Relaxed surfaces of Pt6Ge2Al3Si (P21)

Miller indices refer to the conventional cell with roughly a = 11.0 Å, b = 5.5 Å, c = 7.2 Å, beta = 121.0°. A slab's termination, or an adsorbate's site, needn't be the most stable one. Unless it was free, the lattice is the bulk crystal's, which may come from another functional.

A (100) slab (12 Al, 8 Ge, 24 Pt and 4 Si atoms), relaxed in PBEsol:
48
Lattice="5.5762 0 0 0 7.1348 0 0 0 32.0065" pbc="T T F"
Ge 3.783 4.545 7.174
Ge 4.587 0.969 7.294
Pt 2.717 2.445 8.087
Pt 0.098 5.958 8.099
Pt 5.55 3.1 8.322
Pt 2.832 6.591 8.326
Si 1.791 4.504 9.124
Al 1.003 0.959 9.18
Al 3.859 2.672 10.214
Al 4.54 6.281 10.232
Pt 2.714 0.635 11.109
Pt 0.035 4.21 11.174
Pt 5.51 1.132 11.449
Pt 2.801 4.689 11.362
Al 1.768 2.618 12.338
Al 1.045 6.223 12.35
Al 3.786 0.714 13.336
Si 4.542 4.318 13.309
Pt 5.557 2.267 14.219
Pt 2.796 5.696 14.209
Pt 2.83 2.805 14.584
Pt 5.54 6.348 14.59
Ge 1.772 0.702 15.421
Ge 1.003 4.258 15.48
Ge 3.791 6.073 16.527
Ge 4.56 2.493 16.585
Pt 0.042 0.391 17.422
Pt 2.751 3.982 17.417
Pt 2.769 0.929 17.787
Pt 0.007 4.634 17.798
Al 0.998 2.482 18.67
Si 1.754 6.012 18.697
Al 4.556 0.578 19.668
Al 3.833 4.107 19.656
Pt 2.722 2.064 20.557
Pt 0.012 5.642 20.645
Pt 2.823 6.121 20.833
Pt 5.502 2.56 20.898
Al 1.07 0.523 21.792
Al 1.752 4.05 21.775
Al 3.791 2.236 22.827
Si 4.579 5.826 22.883
Pt 2.762 0.096 23.685
Pt 0.044 3.739 23.681
Pt 5.505 0.751 23.919
Pt 2.886 4.372 23.907
Ge 1.799 2.226 24.712
Ge 0.995 5.786 24.832

A (30-2) slab (24 Al, 16 Ge, 48 Pt and 8 Si atoms), relaxed in PBEsol:
96
Lattice="5.5762 0 0 0 21.4761 0 0 0 25.7412" pbc="T T F"
Ge 3.769 0.796 7.17
Ge 4.557 11.519 7.162
Al 3.802 7.988 7.424
Al 3.767 15.133 7.356
Al 4.562 18.766 7.447
Si 4.582 4.438 7.559
Pt 2.757 2.986 7.997
Pt 2.694 17.241 7.997
Pt 0.076 6.483 8.085
Pt 0.014 13.654 8.12
Pt 5.521 2.372 8.222
Pt 2.766 10.058 8.168
Pt 5.517 16.662 8.193
Pt 0.028 20.882 8.173
Pt 2.841 5.918 8.305
Pt 2.849 13.053 8.32
Pt 2.802 20.252 8.344
Pt 0.008 9.41 8.361
Ge 1.764 0.935 9.145
Ge 1.001 11.59 9.106
Al 1.729 15.174 9.107
Al 1.076 4.385 9.231
Si 1.748 7.954 9.155
Al 1.032 18.709 9.198
Al 3.85 17.017 10.143
Al 3.828 2.718 10.217
Al 4.553 6.232 10.284
Ge 3.879 9.853 10.329
Si 4.52 13.465 10.259
Ge 4.5 20.543 10.325
Pt 2.803 12.018 11.111
Pt 0.037 15.48 11.096
Pt 2.732 4.763 11.179
Pt 0.069 8.324 11.159
Pt 2.736 19.03 11.196
Pt 5.551 1.223 11.268
Pt 2.792 0.67 11.448
Pt 2.791 7.773 11.388
Pt 0.006 11.423 11.429
Pt 2.829 14.994 11.381
Pt 5.516 4.201 11.458
Pt 5.561 18.418 11.497
Al 1.046 13.489 12.34
Si 1.745 16.972 12.292
Ge 1.018 20.618 12.312
Al 1.777 2.75 12.371
Al 1.027 6.257 12.372
Ge 1.767 9.944 12.358
Si 4.533 1.072 13.449
Al 3.835 4.556 13.401
Ge 4.555 8.1 13.384
Al 3.815 11.788 13.369
Al 4.565 15.294 13.37
Ge 3.806 18.902 13.429
Pt 2.773 21.102 14.244
Pt 2.794 6.621 14.312
Pt 2.728 13.843 14.283
Pt 0.004 17.374 14.293
Pt 0.041 3.05 14.36
Pt 0.003 10.272 14.353
Pt 2.763 16.821 14.473
Pt 5.524 20.491 14.545
Pt 2.825 2.564 14.645
Pt 0.015 6.026 14.63
Pt 2.857 9.72 14.583
Pt 5.52 13.281 14.562
Ge 1.091 8.191 15.412
Ge 1.712 18.977 15.416
Si 1.732 4.579 15.482
Al 1.765 11.812 15.457
Al 1.04 15.326 15.524
Al 1.062 1.027 15.598
Al 3.864 13.659 16.51
Al 3.82 20.811 16.543
Al 4.517 2.87 16.634
Ge 3.789 6.454 16.635
Si 4.537 10.09 16.586
Ge 4.552 17.109 16.596
Pt 0.061 4.991 17.421
Pt 2.796 8.635 17.38
Pt 0.052 12.126 17.436
Pt 0.014 19.268 17.397
Pt 2.729 1.382 17.548
Pt 2.733 15.672 17.519
Pt 2.802 4.39 17.621
Pt 5.554 7.986 17.573
Pt 2.816 18.638 17.569
Pt 5.482 0.803 17.744
Pt 2.864 11.561 17.656
Pt 5.545 15.058 17.744
Si 1.794 13.607 18.182
Al 1.014 10.056 18.317
Al 1.774 20.755 18.294
Al 0.979 2.911 18.385
Ge 1.769 6.525 18.579
Ge 0.981 17.248 18.571

A (302) slab (36 Al, 24 Ge, 72 Pt and 12 Si atoms), relaxed in PBEsol with the first 72 atoms held:
144
Lattice="5.5762 0 0 0 37.5411 0 0 0 29.0741" pbc="T T F"
Pt 2.8 1.092 12.366
Pt 5.559 19.982 12.44
Pt 2.725 26.219 12.449
Pt 0.041 7.428 12.497
Pt 2.759 13.707 12.495
Pt 0.041 32.464 12.478
Al 3.777 3.393 12.694
Al 1.79 5.477 12.735
Ge 1.775 18.025 12.698
Si 4.563 22.208 12.693
Ge 1.006 36.758 12.742
Al 4.579 9.702 12.779
Al 0.989 11.786 12.82
Ge 3.794 15.961 12.771
Al 1.03 24.284 12.763
Al 3.818 28.435 12.75
Si 1.775 30.511 12.821
Ge 4.563 34.695 12.816
Pt 5.547 1.471 13.018
Pt 2.829 7.75 13.016
Pt 2.829 20.256 13.036
Pt 0.011 14.087 13.148
Pt 5.513 26.5 13.065
Pt 2.771 32.738 13.074
Pt 5.559 4.298 14.229
Pt 2.725 10.535 14.238
Pt 2.8 22.948 14.155
Pt 0.041 16.78 14.267
Pt 0.041 29.285 14.286
Pt 2.759 35.564 14.285
Ge 1.775 2.341 14.487
Si 4.563 6.524 14.482
Al 3.818 12.751 14.539
Ge 1.006 21.074 14.531
Al 3.777 25.25 14.483
Al 1.79 27.333 14.524
Ge 3.794 0.277 14.561
Al 1.03 8.6 14.553
Si 1.775 14.827 14.61
Ge 4.563 19.01 14.605
Al 4.579 31.559 14.568
Al 0.989 33.643 14.609
Pt 2.829 4.571 14.825
Pt 5.547 23.328 14.807
Pt 2.829 29.607 14.806
Pt 5.513 10.816 14.854
Pt 2.771 17.053 14.863
Pt 0.011 35.944 14.937
Pt 2.8 7.264 15.944
Pt 5.559 26.155 16.018
Pt 2.725 32.392 16.027
Pt 0.041 1.095 16.056
Pt 0.041 13.601 16.076
Pt 2.759 19.88 16.074
Ge 1.006 5.39 16.321
Al 3.777 9.565 16.272
Al 1.79 11.649 16.313
Ge 3.794 22.134 16.35
Ge 1.775 24.197 16.276
Si 4.563 28.381 16.271
Al 1.03 30.457 16.342
Al 3.818 34.608 16.329
Ge 4.563 3.326 16.394
Al 4.579 15.874 16.357
Al 0.989 17.958 16.398
Si 1.775 36.684 16.399
Pt 5.547 7.644 16.597
Pt 2.829 13.923 16.595
Pt 2.829 26.428 16.614
Pt 5.513 32.673 16.643
Pt 2.771 1.369 16.652
Pt 0.011 20.259 16.726
Pt 0.106 4.686 7.288
Ge 4.53 6.849 7.535
Si 1.641 2.958 7.808
Pt 2.869 4.981 7.769
Pt 0.09 1.373 9.028
Pt 2.691 7.658 9.034
Al 4.537 3.621 9.111
Pt 0.132 26.472 9.122
Pt 2.876 1.667 9.333
Al 1.007 5.797 9.289
Ge 3.78 9.919 9.255
Ge 4.572 28.661 9.33
Pt 5.525 8.034 9.555
Pt 2.885 26.84 9.557
Al 1.735 37.082 9.556
Si 1.74 24.797 9.694
Si 4.377 0.236 10.744
Pt 2.703 4.397 10.669
Pt 0.001 35.714 10.748
Pt 0.111 10.568 10.791
Pt 0.107 23.215 10.778
Pt 2.704 29.473 10.833
Ge 1.777 33.558 10.834
Al 3.834 6.63 10.921
Al 4.512 25.428 10.909
Ge 3.743 31.77 10.883
Al 1.073 2.453 11.012
Si 1.799 8.803 11.006
Al 1.004 27.632 11.097
Pt 5.489 4.652 11.236
Ge 4.651 12.832 11.151
Al 1.686 21.304 11.188
Pt 2.908 23.415 11.192
Pt 2.844 11.003 11.326
Pt 5.51 29.865 11.323
Pt 2.826 35.789 11.295
Pt 2.74 29.028 17.706
Pt 2.729 4.335 17.805
Pt 0.079 10.353 17.811
Pt 2.674 16.773 17.862
Al 3.952 18.838 17.93
Pt 0.045 35.452 17.929
Si 4.556 12.495 17.996
Al 3.782 31.294 18.011
Al 4.529 0.167 18.127
Ge 1.84 8.411 18.113
Ge 0.928 27.217 18.059
Al 1.786 33.455 18.158
Al 1.1 2.4 18.279
Ge 3.74 6.602 18.258
Pt 2.902 10.683 18.285
Al 1.124 14.757 18.251
Pt 5.494 29.493 18.275
Pt 5.491 4.587 18.36
Pt 5.498 16.923 18.37
Pt 2.833 35.743 18.359
Al 3.897 3.037 19.536
Pt 2.712 13.219 19.459
Al 3.826 15.39 19.489
Pt 0.074 32.129 19.561
Pt 2.644 0.972 19.679
Ge 1.827 30.219 19.738
Si 4.538 34.275 19.777
Ge 1.077 11.388 19.889
Pt 5.462 13.535 19.908
Pt 5.483 1.192 20.115
Pt 2.93 32.43 20.078
Al 1.084 36.531 20.082
Pt 2.697 34.989 21.229
Al 3.885 37.141 21.268
Ge 1.102 33.111 21.679
Pt 5.448 35.24 21.719

A (001) slab (12 Al, 8 Ge, 24 Pt and 4 Si atoms), relaxed in PBEsol with the first 18 atoms held:
48
Lattice="5.5762 0 0 0 10.9217 0 0 0 25.5697" pbc="T T F"
Pt 0.041 1.801 10.919
Pt 5.559 5.488 10.902
Pt 0.041 9.065 10.932
Pt 2.829 9.091 11.542
Pt 2.771 1.746 11.573
Pt 2.829 5.433 11.555
Si 4.563 7.302 12.216
Ge 4.563 3.578 12.31
Al 4.579 10.907 12.295
Ge 1.006 5.411 13.26
Al 1.03 9.076 13.298
Al 0.989 1.78 13.355
Pt 2.8 7.228 13.853
Pt 2.759 3.613 14.016
Pt 2.725 10.915 13.975
Pt 5.547 7.238 14.608
Pt 5.513 10.858 14.649
Pt 0.011 3.623 14.771
Ge 1.025 1.738 6.962
Al 1.101 5.4 7.496
Al 1.042 9.1 7.607
Pt 2.682 3.495 7.846
Pt 2.709 7.258 7.942
Pt 2.668 0.06 8.041
Pt 5.498 3.449 8.377
Pt 5.432 7.207 8.501
Pt 5.521 0.136 8.556
Al 3.842 5.331 9.048
Al 3.877 9.131 9.097
Ge 3.794 1.825 9.248
Ge 1.696 3.644 10.202
Al 1.761 7.243 10.199
Si 1.694 10.876 10.298
Al 3.857 1.783 15.272
Ge 3.86 5.444 15.325
Al 3.837 9.048 15.253
Ge 1.832 7.282 16.29
Al 1.731 10.827 16.373
Si 1.673 3.588 16.495
Pt 0.116 1.756 17.056
Pt 0.058 5.65 17.141
Pt 0.056 8.866 17.129
Pt 2.909 1.797 17.55
Pt 2.798 5.355 17.598
Pt 2.895 9.084 17.61
Si 4.525 10.821 17.79
Al 4.582 3.663 18.038
Ge 4.365 7.195 18.55
